Relaxed crystal structures

Zn2Te3O8 (C2/c), relaxed in r2SCANh:
{"group": "C2/c", "cell": {"a": 12.666, "b": 5.18, "c": 11.814, "beta": 99.59}, "sites": [["Zn", "8f", 0.2271, 0.2207, 0.3425], ["Te", "4e", 0, 0.868, 0.25], ["Te", "8f", 0.1371, 0.204, 0.0538], ["O", "8f", 0.0812, 0.0917, 0.354], ["O", "8f", 0.1134, 0.1008, 0.6419], ["O", "8f", 0.1972, 0.3886, 0.1858], ["O", "8f", 0.236, 0.5186, 0.4627]]}
